Relaxed structures: K(110) on ZrC(001) (rock salt structure)

The metal film is strained to fit the substrate, and the learned potential PET-MAD placed it. DFT then relaxed the substrate's upper half and the film's two nearest planes, with the rest of the film rigid.

The strained film alone (24 K atoms), relaxed in r2SCAN+rVV10:
24
Lattice="3.3255 9.9766 0 -9.9766 6.651 0 0 0 32.352" pbc="T T F"
K 0.28 11.92 15.531
K -5.899 5.654 15.644
K -1.519 7.005 15.642
K -8.613 9.526 15.594
K -7.056 14.746 15.624
K -4.225 10.957 15.684
K 1.449 5.667 19.305
K -5.667 8.459 19.341
K -0.163 0.737 19.387
K -2.975 4.568 19.353
K -1.26 9.657 19.356
K -4.136 13.518 19.438
K 0.53 3.252 23.091
K -6.675 6.024 23.091
K -2.241 7.132 23.091
K 2.193 8.241 23.091
K -5.012 11.012 23.091
K -0.578 12.12 23.091
K -0.301 0.758 26.84
K -3.072 4.638 26.84
K 1.362 5.746 26.84
K -5.843 8.518 26.84
K -1.409 9.626 26.84
K -4.181 13.506 26.84

The substrate's slab alone (44 C and 44 Zr atoms), relaxed in r2SCAN+rVV10:
88
Lattice="3.3255 9.9766 0 -9.9766 6.651 0 0 0 32.352" pbc="T T F"
C 0 -0.001 5.5
C -3.325 3.325 5.5
C 0 3.324 5.5
C -6.651 6.65 5.5
C -3.325 6.65 5.5
C 0 6.65 5.5
C -6.651 9.976 5.5
C -3.325 9.976 5.5
C 0 9.976 5.5
C -6.651 13.301 5.5
C -3.325 13.301 5.5
Zr -1.663 1.663 5.564
Zr -4.988 4.988 5.564
Zr -1.663 4.988 5.564
Zr 1.663 4.988 5.564
Zr -8.314 8.314 5.564
Zr -4.988 8.314 5.564
Zr -1.663 8.314 5.564
Zr 1.663 8.314 5.564
Zr -4.988 11.639 5.564
Zr -1.663 11.639 5.564
Zr -4.988 14.965 5.564
Zr 0 0 7.834
C -1.663 1.663 7.834
Zr -3.325 3.325 7.834
Zr 0 3.325 7.834
C -4.988 4.988 7.834
C -1.663 4.988 7.834
C 1.663 4.988 7.834
Zr -6.651 6.651 7.834
Zr -3.325 6.651 7.834
Zr 0 6.651 7.834
C -8.314 8.314 7.834
C -4.988 8.314 7.834
C -1.663 8.314 7.834
C 1.663 8.314 7.834
Zr -6.651 9.977 7.834
Zr -3.325 9.977 7.834
Zr 0 9.977 7.834
C -4.988 11.639 7.834
C -1.663 11.639 7.834
Zr -6.651 13.302 7.834
Zr -3.325 13.302 7.834
C -4.988 14.965 7.834
C 0 0 10.192
Zr -1.663 1.663 10.163
C -3.325 3.325 10.192
C 0 3.325 10.192
Zr -4.988 4.988 10.163
Zr -1.663 4.988 10.163
Zr 1.663 4.988 10.163
C -6.651 6.651 10.192
C -3.325 6.651 10.192
C 0 6.651 10.192
Zr -8.314 8.314 10.163
Zr -4.988 8.314 10.163
Zr -1.663 8.314 10.163
Zr 1.663 8.314 10.163
C -6.651 9.977 10.192
C -3.325 9.977 10.192
C 0 9.977 10.192
Zr -4.988 11.639 10.163
Zr -1.663 11.639 10.163
C -6.651 13.302 10.192
C -3.325 13.302 10.192
Zr -4.988 14.965 10.163
Zr 0 0 12.445
Zr -3.326 3.325 12.445
Zr 0 3.325 12.445
Zr -6.651 6.651 12.445
Zr -3.326 6.651 12.445
Zr 0 6.651 12.445
Zr -6.651 9.976 12.445
Zr -3.326 9.976 12.445
Zr 0 9.976 12.445
Zr -6.651 13.302 12.445
Zr -3.326 13.302 12.445
C -1.663 1.663 12.505
C -4.988 4.989 12.505
C -1.663 4.989 12.505
C 1.663 4.989 12.505
C -8.314 8.314 12.505
C -4.988 8.314 12.505
C -1.663 8.314 12.505
C 1.663 8.314 12.505
C -4.988 11.64 12.505
C -1.663 11.64 12.505
C -4.988 14.965 12.505

The strained film alone (24 K atoms), relaxed in r2SCAN+rVV10:
24
Lattice="3.3255 9.9766 0 -9.9766 6.651 0 0 0 32.352" pbc="T T F"
K 0.804 3.014 14.602
K -6.401 5.786 14.602
K -1.967 6.894 14.602
K 2.467 8.003 14.602
K -4.738 10.774 14.602
K -0.304 11.883 14.602
K -0.033 0.522 18.457
K -2.804 4.402 18.457
K 1.629 5.51 18.457
K -5.576 8.282 18.457
K -1.142 9.39 18.457
K -3.913 13.27 18.457
K 0.803 3.013 22.149
K -6.403 5.784 22.149
K -1.969 6.893 22.149
K 2.465 8.001 22.149
K -4.74 10.772 22.149
K -0.306 11.881 22.149
K -0.029 0.519 25.898
K -2.8 4.399 25.898
K 1.634 5.507 25.898
K -5.571 8.278 25.898
K -1.137 9.387 25.898
K -3.908 13.267 25.898
